Relaxed structures: P-6m2 WC(10-10) on Fd-3m Ge(100)

2 cells of WC(10-10) on 1 of Ge(100), with [1-21-3] along [011]; the film is strained by −0.1% and −2.6% in the plane and +0.8% along its normal. The learned potential PET-MAD placed the film on the substrate, for up to three pairs of terminations. DFT then relaxed up to 6 Å on each side of the interface, with the rest of the substrate held and the rest of the film rigid, and the same atoms of each slab alone.

The strained slab of P-6m2 WC(10-10) alone (10 C and 10 W atoms), relaxed in r2SCAN+rVV10:
20
Lattice="4.0008 0 0 0 4.0008 0 0 0 24" pbc="T T F"
C 3.042 0.571 6.623
C 1.041 2.572 6.623
W 1.041 0.571 7.258
W 3.042 2.572 7.258
C 2.041 1.571 8.967
C 0.041 3.572 8.967
W 0.041 1.571 9.817
W 2.041 3.572 9.817
C 3.042 0.57 11.504
C 1.042 2.57 11.504
W 1.04 0.573 12.359
W 3.04 2.573 12.359
C 2.037 1.571 14.04
C 0.037 3.571 14.04
W 0.038 1.574 14.905
W 2.039 3.574 14.905
C 3.038 0.573 16.609
C 1.037 2.573 16.609
W 1.039 0.575 17.367
W 3.04 2.575 17.367
